Relaxed structures: R-3c Al2O3(0001) on R-3m LiCoO2(0001)

2 cells of Al2O3(0001) on 6 of LiCoO2(0001), with [1-210] along [1-100]; the film is strained by +2.2% and +2.2% in the plane and −0.9% along its normal. The learned potential PET-MAD placed the film on the substrate, for up to three pairs of terminations. DFT then relaxed up to 6 Å on each side of the interface, with the rest of the substrate held and the rest of the film rigid, and the same atoms of each slab alone.

The interface (32 Al, 24 Co, 24 Li and 96 O atoms), relaxed in r2SCAN+rVV10:
176
Lattice="-4.2046 -2.4275 0 4.2046 -7.2826 0 0 0 48" pbc="T T F"
Li -0.043 -6.499 6.817
Li -1.445 -4.071 6.817
Li -2.846 -1.644 6.817
O 1.384 -7.295 7.699
O -0.018 -4.867 7.699
O -1.419 -2.439 7.699
O -1.389 -7.276 7.76
O -2.791 -4.849 7.76
O -4.192 -2.421 7.76
Co 1.41 -5.661 8.715
Co 0.009 -3.233 8.715
Co -1.393 -0.806 8.715
Co -0.008 -8.097 8.764
Co -1.409 -5.669 8.764
Co -2.811 -3.242 8.764
O 2.788 -6.482 9.748
O 1.386 -4.055 9.748
O -0.015 -1.627 9.748
O 0.015 -6.466 9.763
O -1.387 -4.038 9.763
O -2.788 -1.611 9.763
Li -1.397 -7.281 11.061
Li 1.404 -7.285 11.053
Li -2.799 -4.854 11.061
Li 0.002 -4.857 11.053
Li -4.2 -2.426 11.061
Li -1.399 -2.43 11.053
O 0 -8.092 12.365
O -1.401 -5.664 12.365
O 1.401 -5.664 12.365
O -2.803 -3.237 12.365
O 0 -3.237 12.365
O -1.401 -0.809 12.365
Co 0 -6.473 13.386
Co 2.803 -6.473 13.386
Co -1.401 -4.046 13.386
Co 1.401 -4.046 13.386
Co -2.803 -1.618 13.386
Co 0 -1.618 13.386
O 1.402 -7.283 14.408
O 0 -4.855 14.408
O 2.803 -4.855 14.408
O -1.401 -2.428 14.408
O 1.401 -2.427 14.408
O 0 0 14.408
Li 0 -8.092 15.696
Li -1.401 -5.664 15.696
Li 1.401 -5.664 15.696
Li -2.803 -3.237 15.696
Li 0 -3.237 15.696
Li -1.401 -0.809 15.696
O 0 -6.473 16.985
O 2.803 -6.473 16.985
O -1.401 -4.046 16.985
O 1.401 -4.046 16.985
O -2.803 -1.618 16.985
O 0 -1.618 16.985
Co 1.402 -7.283 18.006
Co 0 -4.855 18.006
Co 2.803 -4.855 18.006
Co -1.401 -2.428 18.006
Co 1.401 -2.427 18.006
Co 0 0 18.006
O 0 -8.092 19.027
O -1.401 -5.664 19.027
O 1.401 -5.664 19.027
O -2.803 -3.237 19.027
O 0 -3.237 19.027
O -1.401 -0.809 19.027
Li -0.005 -6.465 20.337
Li 2.809 -6.461 20.325
Li 1.407 -4.061 20.33
Li -1.39 -4.045 20.321
Li -2.807 -1.628 20.316
Li -0.015 -1.616 20.31
O -0.004 -9.701 21.602
O -1.395 -7.274 21.64
O 1.392 -7.266 21.626
O -2.789 -4.868 21.62
O 0.01 -4.867 21.637
O -1.407 -2.44 21.585
Co -0.005 -8.087 22.649
Co 2.798 -8.089 22.606
Co -2.805 -3.241 22.607
Co 0.005 -3.236 22.62
Co -1.395 -5.673 22.662
Co 1.416 -5.663 22.665
O 1.405 -8.856 23.641
O 0.035 -1.637 23.625
O 0.09 -6.51 23.686
O 2.76 -6.535 23.65
O -1.453 -4.067 23.653
O 1.382 -3.946 23.685
Li -1.405 -2.429 24.708
Li 4.178 -7.27 24.837
Li 0.019 -4.895 24.851
Al 1.367 -7.271 25.375
Al 1.426 -2.492 25.391
O -0.047 -3.286 26.032
O -2.814 -3.22 26.026
O -1.362 -0.841 26.025
O -0.001 -8.201 26.072
O -1.323 -5.654 26.083
O 1.327 -5.635 26.078
Al 2.801 -4.886 26.885
Al -1.404 -2.448 27.019
Al -0.004 -4.896 27.312
Al -0.001 -0.011 27.292
O -0.125 -6.564 28.206
O 2.809 -6.378 28.194
O 1.497 -4.138 28.195
O -1.385 -3.937 28.22
O -2.699 -1.725 28.219
O -0.112 -1.681 28.206
Al 1.396 -7.303 29.018
Al 1.402 -2.457 29.019
Al 2.801 -4.881 29.521
Al -1.406 -2.453 29.577
O 0.114 -8.05 30.349
O 2.683 -8.047 30.347
O 1.399 -5.827 30.349
O -1.521 -5.62 30.347
O -2.806 -3.4 30.349
O 0.114 -3.195 30.349
Al -0.002 -4.881 31.165
Al -0.002 -0.026 31.165
Al 1.399 -7.309 31.671
Al 1.399 -2.454 31.671
O 2.918 -6.569 32.488
O -0.003 -6.361 32.487
O -1.286 -4.142 32.488
O 1.284 -4.14 32.487
O -2.921 -1.712 32.487
O -0.003 -1.506 32.487
Al 2.801 -4.881 33.303
Al -1.403 -2.454 33.303
Al -0.002 -4.881 33.81
Al -0.002 -0.026 33.81
O -0.12 -8.047 34.624
O -1.404 -5.827 34.626
O 1.516 -5.622 34.626
O -2.689 -3.195 34.626
O -0.12 -3.192 34.624
O -1.404 -0.972 34.626
Al 1.399 -7.309 35.442
Al 1.399 -2.454 35.442
Al 2.8 -4.881 35.948
Al -1.404 -2.454 35.948
O 1.398 -8.789 36.764
O 0.115 -6.569 36.765
O 2.685 -6.567 36.764
O -1.519 -4.14 36.764
O 1.399 -3.934 36.764
O 0.115 -1.714 36.765
Al -0.002 -4.881 37.59
Al -0.002 -0.026 37.59
Al 1.4 -7.309 38.058
Al 1.4 -2.454 38.058
O 0.006 -8.23 38.926
O -1.31 -5.629 38.924
O 1.299 -5.642 38.924
O 0.006 -3.376 38.926
O -2.905 -3.214 38.924
O -1.31 -0.774 38.924
Al 2.802 -4.883 39.919
Al -1.403 -2.455 39.919
Al -0.002 -4.882 40.195
Al -0.002 -0.027 40.195
O -0.092 -6.496 41.039
O 2.85 -6.425 41.038
O 1.441 -4.154 41.039
O -1.354 -3.997 41.038
O -2.764 -1.727 41.039
O -0.092 -1.641 41.039
Al 1.4 -7.31 41.184
Al 1.399 -2.455 41.184

The strained slab of R-3c Al2O3(0001) alone (32 Al and 48 O atoms), relaxed in r2SCAN+rVV10:
80
Lattice="-4.2046 -2.4275 0 4.2046 -7.2826 0 0 0 28.8" pbc="T T F"
Al 1.401 -7.311 6.829
Al 1.402 -2.455 6.829
O -0.051 -8.197 6.915
O -1.309 -5.699 6.915
O 1.361 -5.61 6.914
O -0.051 -3.341 6.915
O -2.843 -3.182 6.915
O -1.31 -0.844 6.915
Al 2.803 -4.883 7.752
Al -1.401 -2.456 7.752
Al 0 -4.883 8.027
Al 0 -0.029 8.027
O -0.092 -6.566 9.031
O 2.794 -6.389 9.03
O 1.504 -4.122 9.032
O -1.41 -3.961 9.031
O -2.701 -1.696 9.031
O -0.092 -1.711 9.032
Al 1.402 -7.311 9.904
Al 1.402 -2.456 9.904
Al 2.803 -4.884 10.36
Al -1.401 -2.456 10.361
O 0.118 -8.053 11.194
O 2.687 -8.05 11.192
O 1.402 -5.83 11.195
O -1.518 -5.623 11.192
O -2.802 -3.403 11.195
O 0.117 -3.198 11.194
Al 0.001 -4.885 12.011
Al 0.001 -0.029 12.011
Al 1.402 -7.312 12.516
Al 1.402 -2.457 12.516
O 2.922 -6.573 13.333
O 0 -6.364 13.332
O -1.283 -4.145 13.333
O 1.287 -4.143 13.333
O -2.917 -1.715 13.333
O 0 -1.51 13.332
Al 2.805 -4.885 14.148
Al -1.4 -2.457 14.148
Al 0.001 -4.884 14.656
Al 0.001 -0.029 14.656
O -0.116 -8.05 15.469
O -1.401 -5.83 15.471
O 1.519 -5.625 15.471
O -2.686 -3.198 15.471
O -0.116 -3.195 15.469
O -1.401 -0.975 15.471
Al 1.403 -7.312 16.287
Al 1.403 -2.457 16.287
Al 2.804 -4.884 16.793
Al -1.401 -2.457 16.793
O 1.402 -8.792 17.609
O 0.118 -6.573 17.61
O 2.689 -6.57 17.609
O -1.516 -4.143 17.609
O 1.402 -3.937 17.609
O 0.119 -1.718 17.61
Al 0.002 -4.884 18.435
Al 0.002 -0.029 18.435
Al 1.403 -7.313 18.904
Al 1.403 -2.458 18.904
O 0.009 -8.234 19.771
O -1.307 -5.632 19.77
O 1.302 -5.645 19.769
O 0.01 -3.379 19.771
O -2.902 -3.217 19.769
O -1.307 -0.777 19.77
Al 2.805 -4.886 20.765
Al -1.399 -2.458 20.765
Al 0.001 -4.886 21.041
Al 0.001 -0.03 21.041
O -0.089 -6.499 21.884
O 2.854 -6.428 21.884
O 1.444 -4.157 21.884
O -1.351 -4.001 21.884
O -2.761 -1.73 21.884
O -0.089 -1.644 21.884
Al 1.403 -7.313 22.03
Al 1.403 -2.458 22.03
